Relaxed structures: Rh(001) on BaWO4(101) (scheelite structure)

The metal film is strained to fit the substrate, and the learned potential PET-MAD placed it. DFT then relaxed the substrate's upper half and the film's two nearest planes, with the rest of the film rigid.

The interface (12 Ba, 48 O, 64 Rh and 12 W atoms), relaxed in r2SCAN+rVV10:
136
Lattice="-9.5544 -5.199 0 3.1934 -10.398 0 0 0 27.972" pbc="T T F"
O -6.204 -11.477 5.5
O -4.083 -6.279 5.5
O -1.963 -1.079 5.5
Ba -3.662 -10.704 5.621
Ba -8.976 -5.505 5.621
Ba -1.542 -5.505 5.621
O -1.553 -12.16 5.849
O -6.867 -6.961 5.849
O 0.567 -6.961 5.849
O -1.605 -9.156 6.377
O -6.919 -3.957 6.377
O 0.515 -3.957 6.377
W -7.387 -12.193 6.611
W -5.267 -6.994 6.611
W -3.147 -1.795 6.611
O -4.779 -8.705 6.879
O 2.655 -8.705 6.879
O -2.658 -3.506 6.879
O -4.292 -11.952 7.792
O -2.171 -6.753 7.792
O -0.051 -1.554 7.792
W -3.708 -13.635 7.989
W -1.588 -8.436 7.989
W 0.533 -3.237 7.989
O -7.42 -11.335 8.184
O 0.014 -11.335 8.184
O -5.3 -6.136 8.184
O -7.4 -8.353 8.727
O 0.034 -8.353 8.727
O -5.279 -3.154 8.727
O -4.777 -14.606 9.04
O -2.656 -9.407 9.04
O -0.536 -4.208 9.04
Ba -5.314 -9.96 9.259
Ba 2.12 -9.96 9.259
Ba -3.193 -4.761 9.259
Ba -1.497 -11.534 10.494
Ba 0.631 -6.262 10.47
Ba -6.837 -6.263 10.559
O -4.163 -11.952 10.797
O -4.758 -7.888 10.891
O 0.084 -1.495 10.87
O -6.84 -13.079 10.987
O -2.106 -6.603 10.975
O -2.588 -2.772 10.962
O 0.527 -10.183 11.7
W -3.177 -7.831 11.725
W -5.247 -12.956 11.809
O -2.464 -9.461 11.811
W -1.003 -2.603 11.775
O -6.859 -10.238 11.928
O -4.536 -14.589 12.004
O -0.29 -4.23 11.979
O -4.804 -4.959 12.133
O 0.029 -7.526 12.734
O -1.938 -12.641 13.031
O -7.549 -7.757 13.073
W 0.577 -9.165 13.173
O -5.259 -12.212 13.402
O -3.392 -7.435 13.423
O -1.221 -1.97 13.396
W -7.173 -9.448 13.492
W -4.937 -3.926 13.576
O 2.24 -9.06 13.736
Ba -1.4 -5.662 13.943
Ba -3.27 -10.549 14.078
Ba -8.657 -5.611 14.073
O -0.481 -9.739 14.517
O -5.697 -9.443 14.507
O 1.103 -5.082 14.47
O -3.446 -4.1 14.567
O -6.301 -4.395 14.664
Rh -0.13 -9.156 16.632
Rh 0.917 -5.531 16.612
Rh -3.486 -13.992 16.682
Rh -6.201 -9.425 16.661
Rh -2.895 -4.575 16.692
Rh -1.105 -12.673 16.809
Rh -4.879 -11.756 16.823
Rh 1.312 -11.414 16.805
Rh -3.844 -8.147 16.821
Rh 2.302 -7.843 16.756
Rh -7.681 -7.186 16.841
Rh -1.497 -6.874 16.827
Rh -5.291 -5.929 16.791
Rh -0.496 -3.256 16.798
Rh -5.882 -15.307 16.894
Rh -2.502 -10.425 16.898
Rh 0.416 -7.337 18.542
Rh -5.37 -13.513 18.637
Rh -2.99 -12.26 18.617
Rh -6.771 -11.235 18.585
Rh -0.574 -10.916 18.628
Rh -4.394 -9.948 18.629
Rh 1.758 -9.602 18.613
Rh -8.154 -9.005 18.593
Rh -5.771 -7.678 18.626
Rh -3.388 -6.334 18.609
Rh -7.145 -5.391 18.621
Rh -0.994 -5.066 18.586
Rh -4.79 -4.096 18.615
Rh -2.401 -2.805 18.615
Rh -0.014 -1.512 18.648
Rh -1.973 -8.632 18.65
Rh -5.869 -15.306 20.504
Rh -3.48 -14.006 20.504
Rh -1.092 -12.706 20.504
Rh -4.876 -11.732 20.504
Rh 1.297 -11.407 20.504
Rh -2.487 -10.432 20.504
Rh -6.271 -9.457 20.504
Rh -0.098 -9.132 20.504
Rh -3.883 -8.157 20.504
Rh 2.29 -7.832 20.504
Rh -7.667 -7.182 20.504
Rh -1.494 -6.858 20.504
Rh -5.278 -5.883 20.504
Rh 0.895 -5.558 20.504
Rh -2.889 -4.583 20.504
Rh -0.501 -3.283 20.504
Rh -5.372 -13.519 22.398
Rh -2.984 -12.219 22.398
Rh -6.768 -11.244 22.398
Rh -0.595 -10.919 22.398
Rh -4.379 -9.944 22.398
Rh 1.794 -9.62 22.398
Rh -8.163 -8.97 22.398
Rh -1.991 -8.645 22.398
Rh -5.775 -7.67 22.398
Rh 0.398 -7.345 22.398
Rh -3.386 -6.37 22.398
Rh -7.17 -5.395 22.398
Rh -0.997 -5.07 22.398
Rh -4.782 -4.096 22.398
Rh -2.393 -2.796 22.398
Rh -0.004 -1.496 22.398

The substrate's slab alone (12 Ba, 48 O and 12 W atoms), relaxed in r2SCAN+rVV10:
72
Lattice="-9.5544 -5.199 0 3.1934 -10.398 0 0 0 27.972" pbc="T T F"
O -6.204 -11.477 5.5
O -4.083 -6.279 5.5
O -1.963 -1.079 5.5
Ba -3.662 -10.704 5.621
Ba -8.976 -5.505 5.621
Ba -1.542 -5.505 5.621
O -1.553 -12.16 5.849
O -6.867 -6.961 5.849
O 0.567 -6.961 5.849
O -1.605 -9.156 6.377
O -6.919 -3.957 6.377
O 0.515 -3.957 6.377
W -7.387 -12.193 6.611
W -5.267 -6.994 6.611
W -3.147 -1.795 6.611
O -4.779 -8.705 6.879
O 2.655 -8.705 6.879
O -2.658 -3.506 6.879
O -4.292 -11.952 7.792
O -2.171 -6.753 7.792
O -0.051 -1.554 7.792
W -3.708 -13.635 7.989
W -1.588 -8.436 7.989
W 0.533 -3.237 7.989
O -7.42 -11.335 8.184
O 0.014 -11.335 8.184
O -5.3 -6.136 8.184
O -7.4 -8.353 8.727
O 0.034 -8.353 8.727
O -5.279 -3.154 8.727
O -4.777 -14.606 9.04
O -2.656 -9.407 9.04
O -0.536 -4.208 9.04
Ba -5.314 -9.96 9.259
Ba 2.12 -9.96 9.259
Ba -3.193 -4.761 9.259
Ba -1.522 -11.495 10.472
Ba -6.836 -6.296 10.472
Ba 0.598 -6.296 10.472
O -4.187 -12.025 10.755
O -2.067 -6.826 10.755
O 0.054 -1.627 10.755
O -6.878 -13.099 11.037
O -4.758 -7.9 11.037
O -2.637 -2.701 11.037
O -6.873 -10.124 11.587
O 0.561 -10.124 11.587
O -4.753 -4.925 11.587
W -5.257 -13.018 11.783
W -3.137 -7.819 11.783
W -1.017 -2.62 11.783
O -2.54 -9.499 11.97
O -7.854 -4.3 11.97
O -0.42 -4.3 11.97
O -2.061 -12.747 12.878
O -7.375 -7.548 12.878
O 0.059 -7.548 12.878
W -6.902 -9.26 13.157
W 0.532 -9.26 13.157
W -4.782 -4.061 13.157
O -5.251 -12.316 13.402
O -3.13 -7.117 13.402
O -1.01 -1.918 13.402
O -5.301 -9.301 13.915
O 2.133 -9.301 13.915
O -3.181 -4.102 13.915
Ba -3.186 -10.754 14.132
Ba -8.5 -5.554 14.132
Ba -1.066 -5.554 14.132
O -8.085 -9.962 14.275
O -0.651 -9.962 14.275
O -5.965 -4.763 14.275

The strained film alone (64 Rh atoms), relaxed in r2SCAN+rVV10:
64
Lattice="-9.5544 -5.199 0 3.1934 -10.398 0 0 0 27.972" pbc="T T F"
Rh -4.832 -12.004 16.511
Rh -2.443 -10.704 16.511
Rh -6.227 -9.729 16.511
Rh -0.055 -9.404 16.511
Rh -3.839 -8.429 16.511
Rh 2.334 -8.104 16.511
Rh -7.623 -7.455 16.511
Rh -1.45 -7.13 16.511
Rh -5.234 -6.155 16.511
Rh 0.939 -5.83 16.511
Rh -9.018 -5.18 16.511
Rh -2.846 -4.855 16.511
Rh -6.63 -3.88 16.511
Rh -0.457 -3.555 16.511
Rh -4.241 -2.58 16.511
Rh -1.852 -1.281 16.511
Rh -5.333 -13.79 18.329
Rh -2.944 -12.491 18.329
Rh -6.728 -11.516 18.329
Rh -0.555 -11.191 18.329
Rh -4.34 -10.216 18.329
Rh 1.833 -9.891 18.329
Rh -8.124 -9.241 18.329
Rh -1.951 -8.916 18.329
Rh -5.735 -7.942 18.329
Rh 0.438 -7.617 18.329
Rh -3.346 -6.642 18.329
Rh -7.13 -5.667 18.329
Rh -0.958 -5.342 18.329
Rh -4.742 -4.367 18.329
Rh -2.353 -3.068 18.329
Rh 0.035 -1.768 18.329
Rh -4.837 -12.003 20.219
Rh -2.449 -10.703 20.219
Rh -6.233 -9.729 20.219
Rh -0.06 -9.404 20.219
Rh -3.844 -8.429 20.219
Rh 2.329 -8.104 20.219
Rh -7.628 -7.454 20.219
Rh -1.455 -7.129 20.219
Rh -5.24 -6.154 20.219
Rh 0.933 -5.829 20.219
Rh -9.024 -5.179 20.219
Rh -2.851 -4.855 20.219
Rh -6.635 -3.88 20.219
Rh -0.462 -3.555 20.219
Rh -4.246 -2.58 20.219
Rh -1.858 -1.28 20.219
Rh -5.334 -13.79 22.113
Rh -2.945 -12.491 22.113
Rh -6.729 -11.516 22.113
Rh -0.557 -11.191 22.113
Rh -4.341 -10.216 22.113
Rh 1.832 -9.891 22.113
Rh -8.125 -9.241 22.113
Rh -1.952 -8.916 22.113
Rh -5.736 -7.941 22.113
Rh 0.437 -7.617 22.113
Rh -3.348 -6.642 22.113
Rh -7.132 -5.667 22.113
Rh -0.959 -5.342 22.113
Rh -4.743 -4.367 22.113
Rh -2.354 -3.067 22.113
Rh 0.034 -1.768 22.113
